Relaxed structures from a DFT study of an adlayer of iPr-dad on Si-terminated NiSi2(111)

They can include metastable forms and reference structures, such as a clean host or a free molecule. Learned potentials proposed many of the starting structures, and made any amorphous part.

A slab (C32H64N8Ni48Si96), relaxed in rev-vdW-DF2 with the first 72 atoms held:
248
Lattice="13.3188 0 0 -6.6594 11.5344 0 0 0 32.5" pbc="T T F"
Si 2.22 0 6
Si 8.879 0 6
Si -1.11 1.922 6
Si 5.549 1.922 6
Si 2.22 3.845 6
Si 8.879 3.845 6
Si -1.11 5.767 6
Si 5.55 5.767 6
Si -4.44 7.69 6
Si 2.22 7.69 6
Si -1.11 9.612 6
Si 5.55 9.612 6
Ni 4.44 0 6.785
Ni 11.099 0 6.785
Ni 1.11 1.922 6.785
Ni 7.769 1.922 6.785
Ni -2.22 3.845 6.785
Ni 4.44 3.845 6.785
Ni 1.11 5.767 6.785
Ni 7.769 5.767 6.785
Ni -2.22 7.69 6.785
Ni 4.44 7.69 6.785
Ni -5.549 9.612 6.785
Ni 1.11 9.612 6.785
Si 0 0 7.57
Si 6.659 0 7.57
Si 3.33 1.922 7.57
Si 9.989 1.922 7.57
Si 0 3.845 7.57
Si 6.659 3.845 7.57
Si -3.33 5.767 7.57
Si 3.33 5.767 7.57
Si 0 7.69 7.57
Si 6.659 7.69 7.57
Si -3.33 9.612 7.57
Si 3.33 9.612 7.57
Si 4.44 0 9.139
Si 11.099 0 9.139
Si 1.11 1.922 9.139
Si 7.769 1.922 9.139
Si -2.22 3.845 9.139
Si 4.44 3.845 9.139
Si 1.11 5.767 9.139
Si 7.769 5.767 9.139
Si -2.22 7.69 9.139
Si 4.44 7.69 9.139
Si -5.549 9.612 9.139
Si 1.11 9.612 9.139
Ni 0 0 9.924
Ni 6.659 0 9.924
Ni 3.33 1.922 9.924
Ni 9.989 1.922 9.924
Ni 0 3.845 9.924
Ni 6.659 3.845 9.924
Ni -3.33 5.767 9.924
Ni 3.33 5.767 9.924
Ni 0 7.69 9.924
Ni 6.659 7.69 9.924
Ni -3.33 9.612 9.924
Ni 3.33 9.612 9.924
Si 2.22 0 10.709
Si 8.879 0 10.709
Si -1.11 1.922 10.709
Si 5.549 1.922 10.709
Si 2.22 3.845 10.709
Si 8.879 3.845 10.709
Si -1.11 5.767 10.709
Si 5.55 5.767 10.709
Si -4.44 7.69 10.709
Si 2.22 7.69 10.709
Si -1.11 9.612 10.709
Si 5.55 9.612 10.709
Si 0.006 0.011 12.296
Si 6.674 0.024 12.284
Si 3.328 1.925 12.299
Si 10.008 1.935 12.279
Si 0.01 3.833 12.277
Si 6.669 3.853 12.303
Si 3.335 5.757 12.297
Si 9.981 5.774 12.267
Si 0.015 7.705 12.281
Si 6.638 7.699 12.284
Si 3.355 9.625 12.297
Si -3.351 9.657 12.294
Ni 8.903 0.024 13.044
Ni 5.557 1.931 13.047
Ni -1.107 5.767 12.991
Ni 2.231 7.696 13.039
Ni 8.852 7.702 13.001
Ni -1.106 9.64 13.039
Ni 2.195 0.029 13.11
Ni -1.099 1.924 13.069
Ni 2.208 3.828 13.07
Ni 8.909 3.854 13.07
Ni 5.544 5.763 13.075
Ni 5.569 9.625 13.072
Si -2.246 7.709 13.709
Si 1.118 5.764 13.839
Si 7.766 5.773 13.824
Si 1.128 9.63 13.799
Si 4.419 0.031 13.893
Si 11.121 0.008 13.884
Si 7.774 1.929 13.863
Si -2.191 3.831 13.898
Si 4.42 3.834 13.881
Si 4.451 7.693 13.895
Si 1.094 1.931 13.974
Si -5.536 9.61 13.95
Si -1.141 5.825 15.286
Si 8.905 0.006 15.442
Si 8.852 7.657 15.388
Si -1.12 9.674 15.421
Si -1.094 1.944 15.481
Si 5.589 1.926 15.478
Si 2.159 3.83 15.507
Si 8.936 3.845 15.482
Si 5.557 5.764 15.524
Si 2.248 7.714 15.456
Si 5.575 9.564 15.517
Si -4.445 11.516 15.584
Ni -2.245 7.712 15.94
Ni 4.434 3.831 16.149
Ni 7.781 5.731 16.08
Ni 1.077 5.821 16.129
Ni 1.122 9.646 16.056
Ni 4.439 0.018 16.201
Ni 7.805 1.935 16.159
Ni 4.44 7.702 16.209
Ni 4.464 11.498 16.165
Ni 1.074 1.878 16.289
Ni -2.157 3.913 16.251
Ni -5.484 9.513 16.273
Si -0.038 7.781 16.738
Si 10.023 1.907 16.859
Si 3.324 5.76 16.879
Si -3.34 5.853 16.866
Si 0.029 11.525 16.922
Si 3.372 1.942 17.04
Si 6.695 3.84 17.032
Si 6.681 11.357 16.996
Si 6.675 7.621 17.082
Si -3.184 9.506 17.05
Si 3.301 9.604 17.093
Si -0.536 5.02 17.576
H 1.199 3.633 18.247
H -0.736 2.33 18.294
C 1.367 2.543 18.321
C 0.212 1.777 18.361
C -0.404 7.604 18.609
H 8.795 0.03 18.659
N 0.16 0.391 18.657
N 2.669 2.119 18.676
N 6.702 3.946 18.82
N 6.729 7.138 18.77
N -2.35 9.318 18.813
H 9.252 3.289 18.907
N -0.811 6.207 18.867
N 2.992 9.711 18.923
H 4.779 0.663 19.069
H 2.391 6.995 19.081
H 0.568 7.776 19.091
H 10.838 0.965 19.166
H 7.083 1.912 19.199
H 3.118 4.831 19.195
H 8.324 8.387 19.228
C -1.25 8.704 19.181
C 5.818 6.225 19.346
H 4.472 8.363 19.293
C 2.178 10.709 19.343
C 5.887 4.882 19.444
H 9.18 6.022 19.375
H -3.758 10.754 19.403
H -2.147 4.007 19.607
H 5.656 10.49 19.56
C 7.264 2.88 19.703
H 4.304 2.695 19.77
C 7.733 7.615 19.755
C 3.565 8.685 19.836
C -2.803 10.367 19.804
C 6.006 11.505 19.815
C 3.215 2.757 19.891
C 8.768 3.071 19.87
H -0.765 11.081 19.862
C -1.779 11.492 19.9
H 5.024 6.658 19.958
C 2.638 7.498 20.027
C 11.461 0.87 20.065
C 2.812 4.218 20.053
H 5.165 4.467 20.145
H -0.801 9.104 20.102
H 1.724 4.317 20.183
C -1.278 5.907 20.234
C 8.623 6.47 20.211
H 9.223 2.163 20.288
H 11.787 1.872 20.373
H -0.541 3.877 20.371
C -1.505 4.413 20.398
H -2.238 6.426 20.378
H 1.736 7.857 20.536
C 1.444 10.9 20.541
H 7.775 0.414 20.64
H 8.977 3.902 20.555
H 7.993 5.696 20.67
H 3.114 6.765 20.691
H 6.366 9.002 20.709
H 4.776 0.491 20.852
H 10.839 0.467 20.876
H -5.531 10.922 20.923
H 3.277 4.628 20.963
H 9.326 6.812 20.984
C 7.066 8.214 20.987
H 2.761 0.962 21.075
H 5.598 2.578 21.145
C 6.66 2.843 21.112
H -3.578 8.801 21.114
C -6.468 11.465 21.085
C 2.791 2.047 21.183
C 3.942 9.165 21.24
C -3.019 9.738 21.181
H 0.64 5.879 21.276
C -0.332 6.389 21.337
H -0.151 7.471 21.316
H 4.525 10.087 21.253
H 0.424 0.954 21.402
H -1.98 4.205 21.369
H 1.79 2.388 21.486
H 6.518 7.434 21.537
N 1.131 10.036 21.482
H 6.794 3.808 21.624
H 7.202 2.09 21.7
H 4.535 8.374 21.716
H 7.808 8.634 21.676
H -2.059 9.533 21.672
H 3.037 9.312 21.837
H -3.572 10.433 21.83
H 6.304 10.982 21.909
H 3.48 2.308 22.004
H -0.782 6.151 22.314
H -0.259 11.307 22.455
C 0.579 10.617 22.705
H 8.718 0.698 22.816
H -0.722 8.907 23.115
C 1.647 11.435 23.452
C 0.052 9.506 23.612
H 2.479 10.781 23.756
H 0.875 8.825 23.882
H 7.882 0.364 24.356
H -0.374 9.922 24.537

A slab (C32H64N8Ni48Si96), relaxed in rev-vdW-DF2 with the first 72 atoms held:
248
Lattice="13.3188 0 0 -6.6594 11.5344 0 0 0 32.5" pbc="T T F"
Si 2.22 0 6
Si 8.879 0 6
Si -1.11 1.922 6
Si 5.549 1.922 6
Si 2.22 3.845 6
Si 8.879 3.845 6
Si -1.11 5.767 6
Si 5.55 5.767 6
Si -4.44 7.69 6
Si 2.22 7.69 6
Si -1.11 9.612 6
Si 5.55 9.612 6
Ni 4.44 0 6.785
Ni 11.099 0 6.785
Ni 1.11 1.922 6.785
Ni 7.769 1.922 6.785
Ni -2.22 3.845 6.785
Ni 4.44 3.845 6.785
Ni 1.11 5.767 6.785
Ni 7.769 5.767 6.785
Ni -2.22 7.69 6.785
Ni 4.44 7.69 6.785
Ni -5.549 9.612 6.785
Ni 1.11 9.612 6.785
Si 0 0 7.57
Si 6.659 0 7.57
Si 3.33 1.922 7.57
Si 9.989 1.922 7.57
Si 0 3.845 7.57
Si 6.659 3.845 7.57
Si -3.33 5.767 7.57
Si 3.33 5.767 7.57
Si 0 7.69 7.57
Si 6.659 7.69 7.57
Si -3.33 9.612 7.57
Si 3.33 9.612 7.57
Si 4.44 0 9.139
Si 11.099 0 9.139
Si 1.11 1.922 9.139
Si 7.769 1.922 9.139
Si -2.22 3.845 9.139
Si 4.44 3.845 9.139
Si 1.11 5.767 9.139
Si 7.769 5.767 9.139
Si -2.22 7.69 9.139
Si 4.44 7.69 9.139
Si -5.549 9.612 9.139
Si 1.11 9.612 9.139
Ni 0 0 9.924
Ni 6.659 0 9.924
Ni 3.33 1.922 9.924
Ni 9.989 1.922 9.924
Ni 0 3.845 9.924
Ni 6.659 3.845 9.924
Ni -3.33 5.767 9.924
Ni 3.33 5.767 9.924
Ni 0 7.69 9.924
Ni 6.659 7.69 9.924
Ni -3.33 9.612 9.924
Ni 3.33 9.612 9.924
Si 2.22 0 10.709
Si 8.879 0 10.709
Si -1.11 1.922 10.709
Si 5.549 1.922 10.709
Si 2.22 3.845 10.709
Si 8.879 3.845 10.709
Si -1.11 5.767 10.709
Si 5.55 5.767 10.709
Si -4.44 7.69 10.709
Si 2.22 7.69 10.709
Si -1.11 9.612 10.709
Si 5.55 9.612 10.709
Si 0.006 0.014 12.296
Si 6.675 0.025 12.285
Si 3.33 1.931 12.3
Si 10.01 1.935 12.279
Si 0.015 3.834 12.278
Si 6.668 3.856 12.3
Si -3.334 5.775 12.267
Si 3.337 5.76 12.297
Si 0.019 7.707 12.28
Si 6.64 7.701 12.285
Si 3.356 9.626 12.298
Si -3.349 9.66 12.294
Ni 8.904 0.025 13.046
Ni 5.561 1.936 13.046
Ni -1.101 5.769 12.988
Ni 2.233 7.694 13.046
Ni 8.857 7.704 12.997
Ni -1.103 9.639 13.041
Ni 2.196 0.036 13.107
Ni -1.097 1.927 13.072
Ni 2.212 3.834 13.078
Ni 8.906 3.855 13.063
Ni 5.546 5.766 13.073
Ni 5.569 9.626 13.073
Si -2.244 7.712 13.714
Si 7.768 5.777 13.822
Si 1.131 9.631 13.804
Si 4.424 0.034 13.886
Si 11.123 0.01 13.887
Si 7.777 1.931 13.864
Si -2.195 3.834 13.889
Si 4.426 3.84 13.888
Si 1.122 5.765 13.857
Si 4.454 7.694 13.901
Si -5.533 9.615 13.939
Si 1.096 1.937 13.977
Si -1.132 5.827 15.271
Si 8.911 0.009 15.445
Si 8.851 7.669 15.379
Si -1.118 9.669 15.423
Si 5.594 1.932 15.477
Si -1.091 1.953 15.489
Si 2.165 3.838 15.519
Si 8.923 3.846 15.467
Si 5.56 5.77 15.526
Si 2.253 7.711 15.464
Si 5.581 9.565 15.52
Si -4.437 11.527 15.577
Ni -2.248 7.709 15.949
Ni 7.779 5.745 16.077
Ni 1.127 9.645 16.063
Ni 4.447 0.022 16.188
Ni 7.809 1.941 16.165
Ni 4.445 3.836 16.158
Ni -2.175 3.918 16.235
Ni 1.07 5.822 16.159
Ni 4.45 7.702 16.218
Ni 4.469 11.502 16.169
Ni 1.084 1.89 16.294
Ni -5.474 9.526 16.256
Si -3.353 5.845 16.834
Si -0.037 7.786 16.753
Si 10.025 1.912 16.875
Si 3.331 5.764 16.889
Si 0.038 11.531 16.912
Si 3.381 1.943 17.039
Si 6.711 3.856 17.038
Si -3.186 9.52 17.049
Si 6.692 11.366 16.98
Si 6.701 7.639 17.095
Si 3.312 9.604 17.094
Si -0.634 5.061 17.568
H -0.711 2.307 18.297
H 1.21 3.637 18.291
C 0.244 1.765 18.37
C 1.389 2.55 18.354
N 0.201 0.373 18.644
C -0.466 7.617 18.615
H 8.858 0.039 18.654
N 2.699 2.127 18.682
N 6.784 3.998 18.818
N 6.78 7.25 18.808
N -2.327 9.397 18.808
N -1 6.267 18.901
N 3.01 9.702 18.926
H 4.889 0.761 19.024
H 9.385 3.478 18.974
H -3.614 6.873 19.148
H 2.339 7.007 19.071
H 0.519 7.703 19.092
C -1.212 8.797 19.146
H 10.906 0.962 19.218
H 7.25 1.983 19.184
H 3.181 4.836 19.204
H 4.448 8.306 19.279
H 8.157 8.732 19.308
C 2.226 10.723 19.346
C 5.939 6.293 19.414
H -3.675 10.902 19.371
C 5.999 4.946 19.469
H 5.714 10.444 19.535
H 4.369 2.69 19.739
C 7.381 2.951 19.702
H -1.188 3.75 19.734
C 4.985 0.05 19.85
C 7.794 7.79 19.76
C 3.557 8.655 19.831
C -2.73 10.489 19.772
H -0.669 11.155 19.792
C 6.07 11.454 19.808
C 3.283 2.758 19.885
C 8.874 3.203 19.908
H 8.53 5.78 19.91
C 8.941 6.795 19.934
C 2.605 7.487 20.024
H -0.686 9.26 19.992
C 11.537 0.82 20.107
C 2.9 4.218 20.067
H 5.171 6.699 20.08
H 1.819 4.312 20.239
H 5.285 4.53 20.18
H 9.357 2.303 20.317
H 0.505 5.622 20.253
C -0.591 5.785 20.256
H 11.88 1.805 20.454
C 1.511 10.947 20.549
H 7.874 0.471 20.639
H 9.017 4.015 20.634
C -1.282 4.466 20.564
H 1.715 7.848 20.556
H -2.352 4.631 20.737
H 3.084 6.731 20.66
H 4.914 0.581 20.806
H 10.915 0.393 20.906
H -3.877 6.928 20.905
H -5.467 10.784 20.862
H 3.396 4.618 20.965
H 2.846 0.961 21.072
H 5.695 2.597 21.107
C 6.753 2.877 21.1
C 7.185 8.085 21.13
H 6.334 8.761 21.051
H -3.57 8.988 21.118
C -6.371 11.371 21.053
C 2.875 2.045 21.18
C 3.962 9.119 21.231
C -2.951 9.887 21.161
H 4.61 9.997 21.237
H -0.259 7.686 21.315
H 0.579 0.847 21.362
C -0.868 6.776 21.383
H -1.93 7.056 21.413
H 1.875 2.383 21.491
H -0.843 4.006 21.463
N 1.183 10.103 21.502
H 6.864 3.837 21.629
H 6.858 7.155 21.62
H -1.99 9.623 21.621
H 7.297 2.124 21.686
H 4.495 8.289 21.716
H 7.932 8.553 21.784
H 3.07 9.331 21.828
H -3.439 10.618 21.821
H 6.401 10.915 21.893
H 3.57 2.307 21.996
H -0.614 6.297 22.342
H -0.162 11.429 22.464
C 0.654 10.716 22.721
H 8.847 0.75 22.801
H -0.717 9.074 23.172
C 1.753 11.51 23.45
C 0.095 9.639 23.647
H 2.565 10.833 23.759
H 0.89 8.923 23.91
H 8.009 0.465 24.35
H -0.294 10.083 24.576

A slab (C32H64N8Ni48Si96), relaxed in rev-vdW-DF2 with the first 72 atoms held:
248
Lattice="13.3188 0 0 -6.6594 11.5344 0 0 0 32.5" pbc="T T F"
Si 2.22 0 6
Si 8.879 0 6
Si -1.11 1.922 6
Si 5.549 1.922 6
Si 2.22 3.845 6
Si 8.879 3.845 6
Si -1.11 5.767 6
Si 5.55 5.767 6
Si -4.44 7.69 6
Si 2.22 7.69 6
Si -1.11 9.612 6
Si 5.55 9.612 6
Ni 4.44 0 6.785
Ni 11.099 0 6.785
Ni 1.11 1.922 6.785
Ni 7.769 1.922 6.785
Ni -2.22 3.845 6.785
Ni 4.44 3.845 6.785
Ni 1.11 5.767 6.785
Ni 7.769 5.767 6.785
Ni -2.22 7.69 6.785
Ni 4.44 7.69 6.785
Ni -5.549 9.612 6.785
Ni 1.11 9.612 6.785
Si 0 0 7.57
Si 6.659 0 7.57
Si 3.33 1.922 7.57
Si 9.989 1.922 7.57
Si 0 3.845 7.57
Si 6.659 3.845 7.57
Si -3.33 5.767 7.57
Si 3.33 5.767 7.57
Si 0 7.69 7.57
Si 6.659 7.69 7.57
Si -3.33 9.612 7.57
Si 3.33 9.612 7.57
Si 4.44 0 9.139
Si 11.099 0 9.139
Si 1.11 1.922 9.139
Si 7.769 1.922 9.139
Si -2.22 3.845 9.139
Si 4.44 3.845 9.139
Si 1.11 5.767 9.139
Si 7.769 5.767 9.139
Si -2.22 7.69 9.139
Si 4.44 7.69 9.139
Si -5.549 9.612 9.139
Si 1.11 9.612 9.139
Ni 0 0 9.924
Ni 6.659 0 9.924
Ni 3.33 1.922 9.924
Ni 9.989 1.922 9.924
Ni 0 3.845 9.924
Ni 6.659 3.845 9.924
Ni -3.33 5.767 9.924
Ni 3.33 5.767 9.924
Ni 0 7.69 9.924
Ni 6.659 7.69 9.924
Ni -3.33 9.612 9.924
Ni 3.33 9.612 9.924
Si 2.22 0 10.709
Si 8.879 0 10.709
Si -1.11 1.922 10.709
Si 5.549 1.922 10.709
Si 2.22 3.845 10.709
Si 8.879 3.845 10.709
Si -1.11 5.767 10.709
Si 5.55 5.767 10.709
Si -4.44 7.69 10.709
Si 2.22 7.69 10.709
Si -1.11 9.612 10.709
Si 5.55 9.612 10.709
Si 0.043 0.003 12.302
Si 6.646 0.002 12.267
Si 3.308 1.917 12.304
Si 10.022 1.939 12.282
Si 6.656 3.84 12.284
Si -0.001 3.872 12.273
Si -3.328 5.8 12.276
Si 3.316 5.769 12.29
Si -0.01 7.723 12.295
Si 6.67 7.694 12.26
Si -3.33 9.635 12.295
Si 3.338 9.608 12.274
Ni 8.879 0.003 13.005
Ni 8.893 3.868 13.027
Ni 5.559 5.775 13.034
Ni 5.573 9.596 13.027
Ni -1.059 1.944 13.082
Ni 5.529 1.894 13.088
Ni 2.18 3.853 13.093
Ni -1.118 5.801 13.05
Ni -4.451 7.712 13.052
Ni 2.213 7.697 13.058
Ni -1.123 9.65 13.086
Ni -4.419 11.526 13.166
Si 4.458 11.525 13.736
Si 7.782 1.934 13.764
Si -2.203 3.871 13.833
Si 4.427 3.854 13.782
Si 7.773 5.789 13.84
Si 4.433 7.685 13.837
Si 1.079 5.792 13.9
Si -2.24 7.72 13.853
Si 1.094 9.622 13.855
Si 1.148 1.907 13.978
Si 7.765 9.596 13.958
Si -2.22 11.511 14.043
Si 8.875 0.007 15.355
Si 8.9 3.877 15.391
Si 5.573 5.815 15.418
Si 5.543 9.566 15.402
Si -1.05 1.924 15.458
Si 5.543 1.922 15.457
Si 2.182 3.875 15.489
Si -1.126 5.832 15.467
Si 2.19 7.694 15.451
Si 8.86 7.71 15.468
Si -1.132 9.613 15.537
Si -4.39 11.448 15.629
Ni 7.777 1.955 16.032
Ni 4.437 3.92 16.045
Ni 4.419 11.533 15.986
Ni -2.183 3.856 16.136
Ni 7.784 5.798 16.146
Ni -2.25 7.716 16.133
Ni 4.432 7.69 16.144
Ni 1.101 9.626 16.145
Ni 1.056 5.8 16.227
Ni 7.711 9.56 16.292
Ni 1.21 1.868 16.359
Ni -2.166 11.489 16.513
Si 10.012 1.915 16.774
Si 6.658 3.882 16.811
Si 3.344 9.645 16.774
Si 6.801 0.05 16.894
Si 3.493 2.054 16.931
Si -0.013 3.841 16.939
Si -3.317 5.779 16.879
Si 3.298 5.789 16.857
Si 6.515 11.479 16.877
Si -0.11 7.782 17.144
Si 6.553 7.574 17.178
Si -3.408 9.406 17.242
C 1.081 1.34 18.393
C 4.478 0.43 18.544
N -0.175 0.578 18.503
N 4.072 1.85 18.562
H 2.379 8.098 18.635
H 1.955 0.751 18.706
N 6.896 0.374 18.75
H 8.063 2.727 18.757
N 0.214 3.557 18.778
H 8.057 5.934 18.908
N -0.431 7.923 18.943
H 8.931 0.172 18.966
N 6.277 6.978 18.988
H 4.49 7.978 18.987
N -3.357 9.038 18.993
H 4.184 10.726 18.969
H -2.934 11.347 19.033
H 10.935 4.001 19.144
H 1.556 9.587 19.116
C 0.934 2.551 19.181
C 5.734 0.332 19.311
H -0.349 5.438 19.267
H 4.219 5.392 19.251
H 5.819 3.814 19.416
C -2.869 7.802 19.441
C 8.132 0.665 19.539
C -1.603 7.365 19.474
C 1.872 8.601 19.471
C 8.431 2.172 19.625
H 3.332 3.481 19.555
C 7.212 6.196 19.555
H 10.861 0.8 19.724
H 9.518 2.317 19.672
C 5.034 7.36 19.72
H 6.527 10.364 19.654
C 6.115 11.385 19.731
C 4.007 2.639 19.797
C -0.354 4.471 19.779
H -4.416 10.67 19.758
C 4.599 11.313 19.802
H -3.585 7.145 19.949
C 0.679 7.794 19.929
C 4.167 6.143 20.047
H 0.999 6.736 19.983
H 7.462 8.666 20.008
C -1.79 4.03 20.069
H -1.496 6.453 20.057
H 3.121 6.461 20.144
C -3.993 9.73 20.147
H 1.323 2.598 20.198
C 5.356 3.215 20.212
H 2.598 8.729 20.284
H 5.693 0.349 20.405
H 6.044 2.405 20.469
H 8.008 2.62 20.531
H 11.536 3.022 20.513
H 2.702 1.133 20.732
H 4.265 10.864 20.748
H -2.298 4.709 20.768
C -5.134 8.95 20.772
H 5.563 9.192 20.82
H 1.517 4.77 20.895
C 7.313 5.767 20.908
H -2.046 10.433 20.893
C 8.093 0.117 20.965
C -0.049 0.462 21.04
C 3.447 1.883 21.013
H 4.464 5.681 20.999
C 5.186 8.189 21.007
H 1.285 10.571 21.01
H 1.042 0.52 21.114
H 5.248 3.833 21.115
C 0.45 4.566 21.075
H -0.472 1.466 21.191
H 8.544 8.044 21.276
C 0.233 8.213 21.335
H -0.177 9.232 21.328
C -2.98 10.005 21.267
H 9.052 0.357 21.445
N 8.413 5.223 21.363
H 4.186 8.286 21.458
H 7.692 9.569 21.534
H 7.314 0.611 21.567
H 4.247 1.357 21.556
H 6.468 5.932 21.596
H 2.991 2.587 21.728
H 0.36 3.65 21.68
H 0.044 5.388 21.681
H -0.547 7.558 21.746
H 5.831 7.715 21.755
H -2.724 9.059 21.767
H 6.261 11.368 21.874
H 1.097 8.184 22.019
H -3.414 10.68 22.02
H 9.691 3.192 22.564
H 7.948 2.859 22.735
C 8.47 4.977 22.793
H -2.785 5.649 22.948
C 8.77 3.503 23.081
H -3.984 6.937 23.223
H 7.499 5.234 23.278
C 9.556 5.875 23.403
H 8.901 3.34 24.162
H 9.631 5.714 24.489

A slab (C32H64N8Ni48Si96), relaxed in rev-vdW-DF2 with the first 72 atoms held:
248
Lattice="13.3188 0 0 -6.6594 11.5344 0 0 0 32.5" pbc="T T F"
Si 2.22 0 6
Si 8.879 0 6
Si -1.11 1.922 6
Si 5.549 1.922 6
Si 2.22 3.845 6
Si 8.879 3.845 6
Si -1.11 5.767 6
Si 5.55 5.767 6
Si -4.44 7.69 6
Si 2.22 7.69 6
Si -1.11 9.612 6
Si 5.55 9.612 6
Ni 4.44 0 6.785
Ni 11.099 0 6.785
Ni 1.11 1.922 6.785
Ni 7.769 1.922 6.785
Ni -2.22 3.845 6.785
Ni 4.44 3.845 6.785
Ni 1.11 5.767 6.785
Ni 7.769 5.767 6.785
Ni -2.22 7.69 6.785
Ni 4.44 7.69 6.785
Ni -5.549 9.612 6.785
Ni 1.11 9.612 6.785
Si 0 0 7.57
Si 6.659 0 7.57
Si 3.33 1.922 7.57
Si 9.989 1.922 7.57
Si 0 3.845 7.57
Si 6.659 3.845 7.57
Si -3.33 5.767 7.57
Si 3.33 5.767 7.57
Si 0 7.69 7.57
Si 6.659 7.69 7.57
Si -3.33 9.612 7.57
Si 3.33 9.612 7.57
Si 4.44 0 9.139
Si 11.099 0 9.139
Si 1.11 1.922 9.139
Si 7.769 1.922 9.139
Si -2.22 3.845 9.139
Si 4.44 3.845 9.139
Si 1.11 5.767 9.139
Si 7.769 5.767 9.139
Si -2.22 7.69 9.139
Si 4.44 7.69 9.139
Si -5.549 9.612 9.139
Si 1.11 9.612 9.139
Ni 0 0 9.924
Ni 6.659 0 9.924
Ni 3.33 1.922 9.924
Ni 9.989 1.922 9.924
Ni 0 3.845 9.924
Ni 6.659 3.845 9.924
Ni -3.33 5.767 9.924
Ni 3.33 5.767 9.924
Ni 0 7.69 9.924
Ni 6.659 7.69 9.924
Ni -3.33 9.612 9.924
Ni 3.33 9.612 9.924
Si 2.22 0 10.709
Si 8.879 0 10.709
Si -1.11 1.922 10.709
Si 5.549 1.922 10.709
Si 2.22 3.845 10.709
Si 8.879 3.845 10.709
Si -1.11 5.767 10.709
Si 5.55 5.767 10.709
Si -4.44 7.69 10.709
Si 2.22 7.69 10.709
Si -1.11 9.612 10.709
Si 5.55 9.612 10.709
Si 0.027 0.003 12.286
Si 6.644 0.012 12.279
Si 3.323 1.92 12.31
Si 10.014 1.942 12.287
Si 0.012 3.867 12.277
Si 6.664 3.854 12.282
Si -3.321 5.802 12.284
Si 3.33 5.757 12.297
Si 0.001 7.716 12.291
Si 6.673 7.691 12.27
Si -3.33 9.63 12.302
Si 3.334 9.607 12.275
Ni 8.87 0.006 13.001
Ni 8.893 3.873 13.035
Ni -1.101 5.796 13.05
Ni -1.115 9.641 13.05
Ni 5.568 9.597 13.021
Ni -1.061 1.942 13.072
Ni 5.547 1.928 13.063
Ni 2.199 3.837 13.101
Ni 5.564 5.77 13.056
Ni -4.447 7.709 13.065
Ni 2.227 7.685 13.054
Ni -4.438 11.53 13.099
Si 4.448 11.526 13.729
Si 7.775 1.934 13.785
Si 4.439 3.847 13.842
Si -2.202 3.871 13.831
Si 1.096 9.614 13.844
Si 4.441 0.007 13.943
Si 1.097 5.777 13.898
Si 7.777 5.791 13.878
Si -2.227 7.722 13.851
Si 4.442 7.682 13.856
Si -5.547 9.607 13.948
Si 1.15 1.898 13.981
Si 8.841 0.004 15.366
Si -1.056 1.925 15.446
Si 8.901 3.89 15.406
Si 5.556 9.57 15.393
Si 5.555 1.931 15.497
Si 2.214 3.848 15.51
Si -1.107 5.841 15.472
Si 5.58 5.803 15.459
Si -4.444 7.731 15.51
Si 2.213 7.682 15.45
Si -1.123 9.639 15.525
Si -4.398 11.482 15.58
Ni 7.797 1.96 16.038
Ni 4.409 11.53 15.968
Ni -2.175 3.865 16.127
Ni 4.45 3.91 16.119
Ni -2.232 7.728 16.122
Ni 1.111 9.598 16.127
Ni 1.086 5.788 16.214
Ni 7.783 5.804 16.192
Ni 4.461 7.697 16.169
Ni 4.471 0.029 16.252
Ni 7.727 9.588 16.269
Ni 1.183 1.867 16.362
Si 3.341 9.646 16.745
Si 10.019 1.916 16.752
Si 0.001 3.848 16.914
Si 6.674 3.854 16.871
Si -3.302 5.791 16.882
Si 3.309 5.799 16.88
Si 6.51 11.478 16.859
Si 0.149 11.516 17.027
Si 3.455 2.082 17.115
Si -0.091 7.777 17.126
Si 6.603 7.646 17.189
Si -3.284 9.564 17.195
C 1.02 1.31 18.363
N -0.24 0.553 18.493
H 1.889 0.727 18.697
H 2.494 8.216 18.653
N 7.015 0.432 18.774
N 0.189 3.554 18.755
H 4.471 0.043 18.926
N 3.772 2.093 18.878
H 8.711 2.643 18.858
N -0.361 7.843 18.923
N -3.1 9.243 18.936
H 4.198 10.573 18.931
C 4.758 1.091 18.962
C 6.066 1.4 19.01
H 6.394 2.443 19.03
H 8.145 6.095 18.956
H 9.026 0.065 19.1
H 10.918 3.884 19.06
N 6.422 7.213 19.077
H 4.737 8.391 19.131
H 1.455 9.582 19.117
C 0.822 2.507 19.175
H -0.404 5.429 19.245
H 4.123 5.884 19.249
C -2.786 7.946 19.38
C -1.571 7.387 19.452
C 1.891 8.64 19.467
C 8.223 0.615 19.604
H 10.834 0.664 19.626
C 7.342 6.419 19.629
H 6.569 10.328 19.616
H -3.913 11 19.724
C 6.093 11.321 19.706
C 8.63 2.081 19.798
H 3.001 3.786 19.796
H 5.525 4.199 19.798
C -0.416 4.459 19.75
H 1.175 6.654 19.802
C 5.221 7.688 19.831
C 4.585 11.191 19.755
H -3.586 7.369 19.856
C 0.781 7.687 19.871
C -1.848 3.994 20.002
H -1.567 6.46 20.024
C 3.695 2.971 20.065
C 4.262 6.541 20.119
C -3.54 10.039 20.111
H 1.071 2.484 20.233
H 7.88 9.012 20.174
H 9.602 2.116 20.303
H 2.561 8.857 20.31
H 3.284 6.936 20.412
H 7.924 2.613 20.451
H 11.496 3.015 20.505
C 5.015 3.586 20.551
H -2.408 4.695 20.637
H -1.484 10.661 20.601
H 4.235 10.778 20.709
H 5.691 2.795 20.897
H 1.41 4.792 20.932
C -4.67 9.353 20.874
C 7.975 0.049 21.009
C -0.132 0.417 21.026
H 2.454 1.419 21.02
H 4.637 5.953 20.958
C 7.469 5.991 20.987
H 1.07 10.522 20.991
H 0.95 0.546 21.112
C 0.348 4.543 21.07
H 6.15 9.233 21.128
C -2.384 10.274 21.093
H -0.629 1.388 21.175
C 5.44 8.411 21.172
C 3.18 2.189 21.292
C 0.377 7.954 21.325
H 4.794 4.204 21.433
N 8.569 5.428 21.403
H -4.306 8.482 21.436
H 7.135 0.589 21.476
H 4.465 8.82 21.476
H 0.061 8.995 21.458
H 8.864 0.196 21.644
H 0.27 3.609 21.648
H -2.129 9.323 21.581
H -5.11 10.045 21.604
H -0.107 5.327 21.687
H 6.646 6.163 21.696
H -0.449 7.322 21.675
H 4.02 1.67 21.776
H -2.694 10.98 21.878
H 6.212 11.298 21.854
H 2.732 2.865 22.037
H 5.755 7.731 21.972
H 1.247 7.769 21.976
H 9.765 3.299 22.564
H 8.005 3.074 22.713
C 8.659 5.153 22.828
H -2.549 5.667 22.919
C 8.862 3.657 23.08
H -3.638 7.041 23.238
H 7.725 5.47 23.348
C 9.827 5.964 23.405
H 8.975 3.466 24.158
H 9.922 5.787 24.487
